Relaxed structures from a DFT study of these cases:
- an In vacancy with added 2 H near the interface of amorphous Al2O3 on amorphous In3GaZn2O8
- an In vacancy near the interface of amorphous Al2O3 on amorphous In3GaZn2O8

They can include metastable forms and reference structures, such as a clean host or a free molecule. Learned potentials proposed many of the starting structures, and made any amorphous part.

A periodic cell (Al52Ga10H2In29O158Zn20, charge -1), relaxed in r2SCAN:
271
Lattice="11 0 0 0 11 0 0 0 26.1985" pbc="T T T"
O 7.542 9.478 0.242
O 0.335 10.073 0.208
In 8.248 3.523 0.385
In 2.555 3.764 0.641
O 5.552 7.168 0.627
Zn 6.936 0.236 0.829
Zn 3.584 0.357 0.776
O 9.218 5.193 1.017
O 5.963 3.193 1.147
Ga 5.734 5.274 1.054
In 3.475 7.471 1.113
In 9.394 9.115 1.091
O 1.319 7.736 1.16
O 3.854 5.233 1.417
In 0.086 6.034 1.423
Zn 0.05 2.439 1.623
O 9.181 2.26 1.715
O 3.268 9.692 1.747
O 3.28 2.055 1.908
Zn 1.333 9.725 1.966
O 1.033 4.005 2.269
O 5.846 0.123 2.436
O 9.438 7.502 2.42
O 0.863 0.814 2.568
O 8.844 10.539 2.569
Zn 8.454 5.736 2.729
In 5.326 2.131 2.803
O 6.521 5.646 2.761
O 3.936 7.282 3.172
Zn 4.134 5.207 3.429
Ga 10.32 0.115 3.505
Ga 2.335 1.575 3.485
Zn 8.864 2.753 3.541
O 0.565 6.533 3.622
O 0.234 9.461 3.631
In 4.276 9.487 3.588
O 7.159 1.99 3.94
O 9.439 4.526 4.028
Ga 10.18 7.75 4.137
O 4.721 3.545 4.195
O 6.147 8.948 4.222
In 7.259 10.729 4.176
O 3.566 0.421 4.276
In 0.651 4.458 4.327
Zn 2.308 7.147 4.299
O 10.036 1.521 4.604
In 6.41 6.908 4.591
O 2.663 5.315 4.828
O 1.771 2.613 4.898
O 8.528 7.155 5.026
O 2.927 8.752 5.215
Zn 1.158 9.515 5.392
In 6.314 2.905 5.64
O 8.829 10.188 5.592
O 6.847 5.024 5.701
O 10.825 8.131 5.905
O 6.33 0.541 5.991
Zn 4.295 0.566 6.072
In 8.96 5.013 6.086
In 3.138 3.976 6.256
O 0.118 4.892 6.309
O 5.119 6.938 6.262
In 9.186 1.071 6.49
Zn 1.199 1.643 6.555
O 4.507 2.449 6.634
O 8.144 2.978 6.744
In 8.854 8.438 6.887
O 1.156 10.705 6.861
Zn 0.381 6.614 7.088
In 3.881 8.294 7.131
Zn 5.858 5.518 7.346
O 10.624 2.043 7.533
O 4.295 10.328 7.584
O 9.367 6.455 7.666
O 2.121 2.913 7.759
O 1.768 7.812 7.874
O 7.139 8.749 8.036
In 6.421 10.783 8.009
O 4.178 4.793 8.148
Ga 0.934 9.529 8.235
O 8.363 0.57 8.374
In 4.007 2.622 8.746
O 10.172 9.204 8.798
O 5.959 1.769 8.918
In 7.801 2.799 8.862
O 6.859 4.837 8.909
In 0.393 3.067 9.135
O 4.316 8.069 9.233
Zn 8.637 5.644 9.28
O 9.454 3.887 9.726
Zn 2.313 7.605 9.842
O 3.251 1.086 9.902
O 1.782 9.691 9.868
In 3.941 10.133 9.905
In 6.502 8.22 10.014
In 4.919 5.273 10.131
In 9.308 0.088 10.152
O 6.066 10.29 10.162
O 10.878 1.373 10.39
O 1.822 3.876 10.401
O 8.541 7.249 10.411
Ga 10.175 8.097 10.354
O 0.564 6.965 10.64
Zn 1.56 0.514 10.711
O 4.615 3.312 10.749
Zn 5.966 1.549 10.904
O 7.979 1.666 10.863
O 3.191 6.365 11.108
O 6.079 6.551 11.187
O 9.891 9.553 11.536
Ga 2.991 2.959 11.642
In 9.255 2.927 11.864
In 1.326 5.371 11.896
H 3.596 6.849 11.854
O 3.688 9.79 12.009
Zn 7.867 6.39 12.108
O 2.106 1.49 12.296
O 10.871 3.938 12.477
H 5.531 8.018 12.52
O 8.059 4.56 12.625
O 6.247 8.67 12.594
O 5.327 1.324 12.687
O 2.894 4.281 12.901
Zn 5.31 10.412 12.906
O 10.022 1.391 13.323
Ga 9.935 8.986 13.309
O 8.672 7.609 13.472
In 2.542 9.171 13.544
Ga 0.869 1.401 13.612
O 0.611 8.303 13.745
Zn 4.071 5.296 13.948
O 3.607 7.306 13.936
O 0.801 5.652 14.049
Ga 5.794 2.255 14.16
O 5.684 4.108 14.169
Al 10.961 4.152 14.212
Al 7.546 4.263 14.28
O 1.386 10.836 14.415
O 7.637 2.467 14.472
In 7.108 8.484 14.57
O 6.268 10.386 14.656
O 0.927 2.814 14.792
O 9.408 9.935 14.825
Al 0.699 7.055 15.003
O 9.464 4.425 15.149
In 9.104 1.113 15.201
O 7.327 5.713 15.4
O 3.058 9.281 15.641
Al 3.668 7.568 15.81
O 5.211 1.614 15.855
O 10.174 7.245 15.912
O 5.637 7.656 15.938
O 4.07 5.731 15.975
Al 8.989 5.931 16.034
Al 1.81 10.463 16.113
Al 6.087 0.085 16.233
O 1.934 6.836 16.2
Al 9.741 8.968 16.311
O 2.941 3.464 16.421
Al 5.786 5.822 16.411
Al 1.252 2.602 16.559
O 8.059 8.506 16.633
O 7.767 0.416 16.746
O 10.371 2.004 16.733
Al 2.418 5.146 16.674
O 2.038 1.041 16.827
Al 4.509 2.867 16.939
O 0.306 9.684 16.882
O 0.597 4.298 17.056
O 5.742 4.148 17.235
Al 9.783 3.567 17.364
O 5.476 9.865 17.374
Al 6.52 8.286 17.477
O 8.889 5.154 17.619
O 8.04 2.871 17.831
O 3.872 7.737 17.868
O 6.613 6.404 17.976
Al 7.254 4.425 18.14
O 2.605 10.22 18.235
Al 7.9 1.21 18.317
Al 4.096 9.387 18.349
O 4.217 1.963 18.417
O 2.525 5.298 18.442
Al 0.845 9.607 18.619
Al 2.545 1.079 18.66
O 1.424 2.535 18.735
Al 2.7 6.955 18.926
Al 1.075 4.361 19.033
O 1.312 7.989 19.14
O 6.472 0.602 19.183
O 10.201 3.479 19.184
O 6.799 8.563 19.24
O 10.138 9.089 19.229
O 9.31 0.861 19.34
O 0.772 0.185 19.527
Al 10.874 1.829 19.483
O 0.025 5.753 19.454
Al 7.19 6.831 19.684
O 7.469 4.737 19.891
Al 9.414 5.041 19.923
Al 10.649 7.442 19.888
Al 5.056 1.548 19.951
O 8.9 6.82 20.028
O 4.523 9.375 20.152
Al 9.463 10.338 20.241
Al 6.367 10.013 20.288
O 3.325 0.894 20.395
O 3.405 6.797 20.541
O 1.822 4.294 20.871
O 5.909 6.418 20.871
O 5.87 2.854 20.956
O 7.96 10.209 21.073
O 0.43 1.892 21.236
Al 6.109 4.66 21.309
Al 4.798 7.786 21.297
Al 0.941 0.182 21.413
O 5.546 0.385 21.393
O 2.066 9.826 21.547
Al 3.774 10.504 21.476
O 9.793 4.651 21.624
Al 2.908 5.496 21.612
O 0.123 7.449 21.61
O 10.402 10.396 21.716
O 6.142 8.801 21.988
Al 1.344 3.09 22.063
O 4.331 4.592 22.202
Al 6.463 1.708 22.287
Al 1.675 8.151 22.382
Al 0.072 5.764 22.504
O 3.594 8.259 22.592
O 8.132 2.279 22.68
Al 7.538 9.578 22.661
O 7.15 4.852 22.828
O 1.851 6.294 22.781
O 2.733 2.41 22.997
Al 8.777 4.065 22.952
O 0.604 4.035 23.311
O 3.953 10.913 23.297
O 0.977 0.41 23.432
Al 10.444 10.013 23.42
Al 4.106 3.41 23.507
O 8.963 8.911 23.476
O 7.012 0.085 23.584
O 5.554 2.395 23.684
O 9.82 5.906 23.781
Al 2.613 0.855 23.871
O 0.72 8.799 23.861
O 4.97 6.424 24.105
Al 8.474 1.459 24.25
Al 6.523 5.76 24.236
Al 4.107 7.894 24.219
Al 9.225 7.39 24.423
Al 5.381 10.794 24.354
O 9.798 0.32 24.566
O 9.301 3.368 24.587
O 7.523 7.119 24.837
O 5.346 9.091 24.823
Al 0.033 3.86 24.947
O 3.977 3.397 25.292
Al 0.495 0.615 25.363
O 2.783 8.043 25.356
O 2.317 0.631 25.553
Al 5.651 2.583 25.596
O 6.571 4.609 25.581
Al 0.987 8.41 25.629
O 7.427 1.781 25.66
O 5.154 0.762 25.83
O 10.229 7.776 25.816
Al 6.518 8.211 25.828
O 0.414 2.34 25.855
O 0.987 4.957 25.958

A periodic cell (Al52Ga10H2In29O158Zn20, net moment 1 μB), relaxed in r2SCAN:
271
Lattice="11 0 0 0 11 0 0 0 26.1985" pbc="T T T"
O 7.539 9.479 0.248
O 0.334 10.068 0.213
In 8.238 3.53 0.404
O 5.543 7.169 0.623
In 2.558 3.759 0.651
Zn 6.934 0.241 0.825
Zn 3.591 0.348 0.781
O 9.215 5.2 1.025
Ga 5.733 5.281 1.057
In 3.468 7.471 1.113
In 9.389 9.106 1.097
O 5.973 3.2 1.153
O 1.311 7.732 1.163
O 3.854 5.231 1.421
In 0.09 6.026 1.44
Zn 0.048 2.435 1.633
O 9.179 2.26 1.722
O 3.268 9.686 1.755
O 3.288 2.047 1.917
Zn 1.331 9.716 1.973
O 1.029 4.003 2.279
O 5.853 0.132 2.441
O 9.444 7.505 2.44
O 0.861 0.805 2.567
O 8.851 10.529 2.581
Zn 8.45 5.748 2.733
In 5.336 2.138 2.807
O 6.517 5.649 2.774
O 3.921 7.278 3.176
Zn 4.13 5.211 3.427
Ga 10.325 0.108 3.513
Ga 2.337 1.555 3.481
Zn 8.866 2.753 3.546
O 0.564 6.53 3.643
In 4.269 9.465 3.602
O 0.247 9.458 3.658
O 7.162 1.991 3.964
O 9.434 4.529 4.038
O 4.718 3.549 4.204
Ga 10.189 7.753 4.159
O 6.151 8.933 4.208
In 7.257 10.716 4.169
O 3.539 0.386 4.295
In 0.643 4.453 4.341
Zn 2.305 7.142 4.32
O 10.036 1.517 4.609
In 6.414 6.904 4.614
O 2.658 5.307 4.829
O 1.767 2.597 4.89
O 8.537 7.155 5.053
O 2.952 8.723 5.259
Zn 1.185 9.505 5.409
In 6.313 2.916 5.647
O 8.826 10.18 5.601
O 6.836 5.031 5.738
O 10.846 8.125 5.939
O 6.321 0.506 5.993
Zn 4.295 0.535 6.077
In 8.957 5.036 6.086
In 3.143 3.936 6.215
O 0.11 4.879 6.336
O 5.173 6.975 6.322
In 9.151 1.079 6.478
Zn 1.208 1.589 6.53
O 4.512 2.421 6.623
O 8.141 2.994 6.766
In 8.861 8.449 6.907
O 1.243 10.664 6.902
Zn 0.397 6.602 7.117
In 3.888 8.276 7.19
Zn 5.856 5.532 7.403
O 10.641 1.953 7.526
O 4.287 10.327 7.642
O 2.121 2.877 7.726
O 9.369 6.468 7.686
O 1.809 7.777 7.941
In 6.42 10.784 8.016
O 4.149 4.776 8.128
O 7.195 8.786 8.138
Ga 0.962 9.48 8.255
O 8.344 0.593 8.37
In 4 2.62 8.72
O 10.187 9.204 8.806
O 5.942 1.769 8.891
In 7.76 2.83 8.873
O 6.797 4.885 9.002
In 0.378 3.068 9.067
Zn 8.61 5.643 9.259
O 4.41 8.061 9.306
O 9.452 3.893 9.689
Zn 2.33 7.547 9.947
O 1.811 9.681 9.902
In 3.938 10.161 9.903
O 3.215 1.143 9.986
In 9.271 0.081 10.129
In 6.518 8.282 10.115
In 4.681 5.289 10.166
O 6.044 10.361 10.213
Ga 10.147 8.07 10.338
O 10.811 1.412 10.404
O 1.841 3.735 10.375
O 8.482 7.232 10.442
O 0.503 6.919 10.619
Zn 1.453 0.486 10.654
O 4.644 3.275 10.745
Zn 5.967 1.607 10.896
O 7.963 1.677 10.86
O 3.165 6.335 11.172
O 6.057 6.456 11.302
Ga 3.002 2.724 11.542
O 9.861 9.547 11.509
In 9.319 2.893 11.813
In 1.439 5.3 11.825
H 5.532 6.936 11.966
O 3.814 9.808 12.034
Zn 8.038 6.281 12.123
O 2.087 1.288 12.312
O 10.861 4.019 12.438
O 6.409 8.704 12.481
O 8.022 4.466 12.602
O 5.364 1.231 12.693
Zn 5.509 10.335 12.772
O 2.872 4.015 12.864
H 3.54 6.965 13.189
O 10.035 1.377 13.302
Ga 9.944 8.999 13.278
O 8.686 7.596 13.444
Ga 0.855 1.416 13.618
In 2.507 9.453 13.552
O 0.641 8.367 13.694
O 3.471 7.572 13.939
O 0.947 5.649 14.04
Ga 5.912 2.064 14.199
O 5.713 3.902 14.242
Al 10.989 4.208 14.166
Al 7.571 4.188 14.281
Zn 3.861 4.421 14.341
O 7.716 2.394 14.502
In 7.087 8.443 14.522
O 1.334 10.903 14.542
O 6.294 10.375 14.63
O 0.927 2.849 14.762
O 9.412 9.918 14.805
Al 0.752 7.094 14.932
O 9.468 4.473 15.055
In 9.17 1.064 15.212
O 7.302 5.697 15.329
O 3.074 9.334 15.652
O 10.201 7.244 15.825
Al 3.647 7.605 15.833
O 5.242 1.544 15.902
O 4.044 5.745 15.85
O 5.614 7.652 15.901
Al 8.978 5.955 15.965
Al 6.13 0.027 16.248
O 1.931 6.884 16.2
Al 1.838 10.48 16.225
O 3.008 3.504 16.284
Al 5.769 5.819 16.349
Al 9.752 8.948 16.284
Al 1.236 2.615 16.526
O 8.066 8.437 16.579
O 10.393 2.03 16.716
Al 2.365 5.177 16.663
O 7.81 0.366 16.757
O 2.069 1.1 16.852
Al 4.536 2.84 16.941
O 0.288 9.693 16.908
O 0.638 4.31 17.021
O 5.731 4.159 17.195
Al 9.774 3.571 17.371
O 5.489 9.82 17.363
O 8.881 5.152 17.54
Al 6.532 8.253 17.462
O 8.032 2.868 17.807
O 3.862 7.729 17.843
O 6.603 6.394 17.937
Al 7.251 4.437 18.104
O 2.594 10.224 18.188
Al 7.902 1.205 18.314
Al 4.092 9.382 18.337
O 4.204 2.01 18.439
O 2.54 5.297 18.422
Al 0.828 9.61 18.646
Al 2.536 1.105 18.689
O 1.426 2.567 18.751
Al 2.701 6.954 18.93
Al 1.095 4.371 19.06
O 1.317 7.992 19.143
O 6.459 0.598 19.153
O 10.193 3.49 19.169
O 6.809 8.546 19.221
O 9.316 0.872 19.339
O 10.142 9.096 19.257
O 0.028 5.755 19.437
O 0.792 0.206 19.525
Al 10.876 1.844 19.497
Al 7.19 6.812 19.671
O 7.476 4.746 19.856
Al 9.417 5.041 19.936
Al 10.648 7.442 19.895
Al 5.064 1.55 19.959
O 8.903 6.814 20.012
O 4.515 9.367 20.129
Al 6.362 9.999 20.276
Al 9.456 10.35 20.252
O 3.331 0.886 20.388
O 3.406 6.79 20.538
O 1.82 4.31 20.88
O 5.907 6.406 20.854
O 5.89 2.847 20.961
O 7.95 10.218 21.063
O 0.429 1.907 21.24
Al 6.108 4.652 21.312
Al 4.8 7.777 21.294
Al 0.94 0.196 21.438
O 5.546 0.378 21.377
O 2.059 9.828 21.537
Al 3.775 10.494 21.476
O 9.806 4.649 21.624
Al 2.913 5.503 21.629
O 0.123 7.443 21.612
O 10.396 10.414 21.722
O 6.143 8.797 21.961
Al 1.343 3.102 22.075
O 4.334 4.587 22.2
Al 6.478 1.691 22.303
Al 1.671 8.162 22.386
Al 0.075 5.769 22.518
O 3.596 8.273 22.582
O 8.141 2.296 22.69
Al 7.526 9.586 22.655
O 7.151 4.863 22.824
O 1.855 6.306 22.792
O 2.734 2.419 22.998
Al 8.786 4.095 22.968
O 0.606 4.048 23.324
O 3.954 10.919 23.291
O 0.986 0.421 23.422
Al 10.429 10.016 23.424
Al 4.111 3.411 23.512
O 8.951 8.916 23.471
O 6.994 0.091 23.564
O 5.556 2.396 23.686
O 9.789 5.903 23.767
Al 2.619 0.863 23.874
O 0.712 8.808 23.86
O 4.962 6.43 24.084
Al 6.514 5.765 24.235
Al 4.101 7.901 24.215
Al 8.515 1.51 24.266
Al 9.209 7.393 24.422
Al 5.378 10.801 24.355
O 9.807 0.33 24.568
O 9.312 3.367 24.599
O 7.511 7.124 24.838
O 5.343 9.095 24.818
Al 0.045 3.85 24.963
O 3.978 3.394 25.297
Al 0.504 0.607 25.372
O 2.776 8.045 25.353
O 2.324 0.619 25.554
Al 5.655 2.587 25.596
O 6.565 4.613 25.578
Al 0.979 8.409 25.63
O 7.433 1.79 25.659
O 5.158 0.765 25.834
O 10.221 7.777 25.809
Al 6.511 8.218 25.831
O 0.427 2.332 25.865
O 0.989 4.955 25.969

A periodic cell (Al52Ga10H2In29O158Zn20, net moment 1 μB), relaxed in r2SCAN:
271
Lattice="11 0 0 0 11 0 0 0 26.1985" pbc="T T T"
O 7.521 9.471 0.243
O 0.324 10.057 0.205
In 8.238 3.517 0.407
O 5.539 7.152 0.637
In 2.545 3.753 0.662
Zn 6.928 0.23 0.844
Zn 3.583 0.348 0.786
O 9.178 5.197 1.055
Ga 5.725 5.266 1.074
In 3.457 7.457 1.109
In 9.369 9.091 1.097
O 5.961 3.193 1.171
O 1.296 7.711 1.161
O 3.844 5.222 1.427
In 0.061 6.013 1.453
Zn 0.047 2.436 1.633
O 9.18 2.255 1.733
O 3.263 9.678 1.749
O 3.285 2.044 1.933
Zn 1.328 9.702 1.95
O 1.02 3.998 2.296
O 9.39 7.498 2.45
O 5.83 0.116 2.453
O 0.87 0.797 2.545
O 8.822 10.537 2.55
In 5.323 2.13 2.827
O 6.472 5.628 2.819
Zn 8.411 5.735 2.77
O 3.896 7.277 3.172
Zn 4.135 5.209 3.426
Ga 10.316 0.103 3.454
Ga 2.326 1.541 3.492
Zn 8.86 2.748 3.558
O 0.521 6.517 3.643
O 0.213 9.441 3.604
In 4.265 9.461 3.594
O 7.155 1.968 3.959
O 9.419 4.521 4.064
O 4.713 3.546 4.239
Ga 10.136 7.743 4.158
O 6.134 8.898 4.208
In 7.241 10.687 4.173
O 3.534 0.38 4.312
Zn 2.269 7.127 4.279
In 0.635 4.449 4.362
O 10.073 1.504 4.57
In 6.379 6.878 4.689
O 2.652 5.308 4.823
O 1.782 2.6 4.902
O 8.5 7.116 5.072
O 2.921 8.7 5.243
Zn 1.147 9.475 5.339
O 8.818 10.136 5.568
In 6.363 2.903 5.656
O 6.822 5.012 5.83
O 10.79 8.129 5.912
O 6.307 0.444 5.994
Zn 4.31 0.532 6.093
In 8.952 5.014 6.128
In 3.213 3.912 6.171
In 9.267 1.016 6.434
O 0.108 4.863 6.365
O 5.246 7.022 6.466
Zn 1.247 1.629 6.562
O 4.589 2.415 6.655
O 8.242 2.925 6.668
O 1.168 10.696 6.775
In 8.79 8.413 6.914
Zn 0.332 6.615 7.119
In 3.794 8.264 7.165
O 10.684 1.893 7.628
Zn 5.968 5.556 7.57
O 2.223 2.869 7.748
O 9.36 6.462 7.722
O 4.267 10.31 7.651
O 1.658 7.849 7.907
O 4.159 4.838 8.024
In 6.452 10.685 8.002
O 7.187 8.709 8.228
Ga 0.892 9.572 8.164
O 8.392 0.522 8.278
In 4.206 2.716 8.741
In 7.957 2.702 8.785
O 10.144 9.275 8.783
O 6.051 1.719 8.94
O 7.069 4.645 8.962
In 0.525 3.146 9.062
O 3.954 8.039 9.29
Zn 8.747 5.64 9.404
O 9.605 3.864 9.679
O 1.732 9.884 9.799
In 3.899 10.222 9.863
In 9.533 0.114 9.967
In 3.973 5.641 9.979
Zn 2.103 7.829 9.988
O 3.357 1.327 10.063
O 5.981 10.261 10.155
O 1.998 4.073 10.3
Ga 10.04 8.14 10.326
O 10.982 1.504 10.429
In 6.599 8.189 10.377
O 0.431 7.002 10.515
O 8.514 7.204 10.566
O 4.712 3.681 10.67
O 5.768 6.341 10.668
Zn 1.636 0.609 10.783
Zn 6.207 1.213 10.848
O 8.143 1.537 10.757
Zn 6.525 4.632 11.038
O 2.87 6.718 11.373
Ga 3.144 2.949 11.501
O 9.948 9.63 11.493
In 9.393 2.832 11.75
In 1.29 5.453 11.872
O 3.622 9.968 11.965
O 2.169 1.606 12.348
O 7.828 4.213 12.347
O 10.882 4.022 12.392
O 6.417 8.685 12.443
O 5.44 1.254 12.588
H 8.558 7.358 12.556
O 2.923 4.288 12.791
Zn 5.4 10.29 12.76
H 3.729 7.098 13.182
O 10.082 1.419 13.305
Ga 10.033 9.175 13.273
O 8.836 7.687 13.437
Ga 0.902 1.509 13.62
In 2.522 9.448 13.559
O 0.664 8.414 13.72
O 0.858 5.711 14.021
O 3.546 7.629 13.969
Ga 5.918 2.061 14.129
O 5.684 3.908 14.129
Al 7.54 4.224 14.113
Al 10.941 4.247 14.117
Zn 3.887 4.539 14.325
In 6.981 8.384 14.406
O 7.698 2.441 14.508
O 1.365 10.971 14.499
O 6.244 10.349 14.616
O 0.92 2.946 14.761
O 9.358 4.577 14.797
O 9.454 10 14.807
Al 0.713 7.136 14.952
In 9.142 1.112 15.194
O 7.237 5.767 15.198
O 3.029 9.354 15.677
O 5.227 1.56 15.843
Al 8.924 5.972 15.843
O 10.16 7.27 15.82
Al 3.639 7.637 15.85
O 4.035 5.768 15.868
O 5.582 7.679 15.915
Al 6.111 0.031 16.207
O 1.918 6.888 16.184
Al 1.8 10.519 16.2
O 2.994 3.526 16.283
Al 5.77 5.849 16.322
Al 9.714 8.982 16.264
Al 1.214 2.659 16.517
O 8.025 8.476 16.501
O 7.785 0.391 16.743
O 10.368 2.081 16.683
Al 2.36 5.194 16.672
O 2.026 1.133 16.848
Al 4.537 2.848 16.899
O 0.265 9.718 16.898
O 0.616 4.333 17.045
O 5.742 4.17 17.134
Al 9.746 3.561 17.433
O 8.842 5.119 17.393
Al 6.524 8.292 17.427
O 5.468 9.854 17.361
O 3.836 7.755 17.849
O 8.017 2.866 17.857
O 6.615 6.405 17.905
Al 7.243 4.449 18.069
O 2.576 10.26 18.199
Al 7.882 1.198 18.314
Al 4.074 9.412 18.33
O 4.207 2.026 18.41
O 2.525 5.317 18.431
Al 0.812 9.629 18.637
Al 2.531 1.132 18.678
O 1.405 2.579 18.775
Al 2.686 6.975 18.936
Al 1.08 4.388 19.064
O 1.298 8.008 19.138
O 6.447 0.597 19.162
O 10.171 3.501 19.202
O 6.801 8.559 19.197
O 10.124 9.103 19.25
O 9.305 0.877 19.337
O 10.996 5.762 19.437
O 0.766 0.21 19.548
Al 10.865 1.85 19.528
Al 7.178 6.824 19.644
O 7.476 4.77 19.828
Al 5.059 1.566 19.942
Al 10.634 7.454 19.892
Al 9.399 5.054 19.983
O 8.888 6.827 20.018
O 4.506 9.382 20.128
Al 6.354 10.007 20.268
Al 9.451 10.357 20.252
O 3.333 0.91 20.373
O 3.386 6.804 20.543
O 5.892 6.416 20.833
O 5.883 2.865 20.949
O 1.801 4.325 20.889
O 7.941 10.219 21.061
O 0.415 1.91 21.266
Al 6.094 4.668 21.306
Al 4.786 7.79 21.286
O 5.539 0.395 21.381
Al 0.924 0.195 21.454
O 2.061 9.843 21.546
Al 3.773 10.523 21.469
Al 2.901 5.514 21.635
O 0.121 7.443 21.609
O 9.794 4.648 21.651
O 10.382 10.408 21.731
O 6.131 8.803 21.956
Al 1.338 3.109 22.084
O 4.322 4.595 22.201
Al 6.459 1.712 22.295
Al 1.667 8.166 22.387
Al 0.071 5.774 22.535
O 3.587 8.266 22.587
O 8.124 2.294 22.698
Al 7.515 9.585 22.651
O 7.137 4.867 22.821
O 1.847 6.311 22.806
O 2.728 2.42 23.001
Al 8.768 4.087 22.985
O 0.605 4.053 23.336
O 3.95 10.924 23.293
O 0.979 0.418 23.434
Al 10.411 10.003 23.432
Al 4.1 3.419 23.519
O 8.933 8.906 23.472
O 6.994 0.088 23.577
O 5.547 2.406 23.688
O 9.785 5.906 23.779
Al 2.614 0.863 23.881
O 0.698 8.8 23.861
O 4.944 6.417 24.103
Al 6.498 5.753 24.244
Al 4.087 7.891 24.218
Al 8.474 1.47 24.263
Al 9.19 7.389 24.428
Al 5.371 10.794 24.362
O 9.791 0.318 24.569
O 9.299 3.369 24.609
O 7.495 7.111 24.844
O 5.329 9.086 24.822
Al 0.033 3.841 24.967
O 3.964 3.39 25.305
Al 0.494 0.6 25.369
O 2.763 8.037 25.355
O 2.316 0.62 25.56
Al 5.647 2.589 25.605
O 6.551 4.592 25.583
Al 0.964 8.396 25.63
O 7.421 1.781 25.671
O 5.149 0.763 25.837
O 10.202 7.77 25.815
Al 6.494 8.206 25.836
O 0.413 2.323 25.866
O 0.966 4.943 25.986
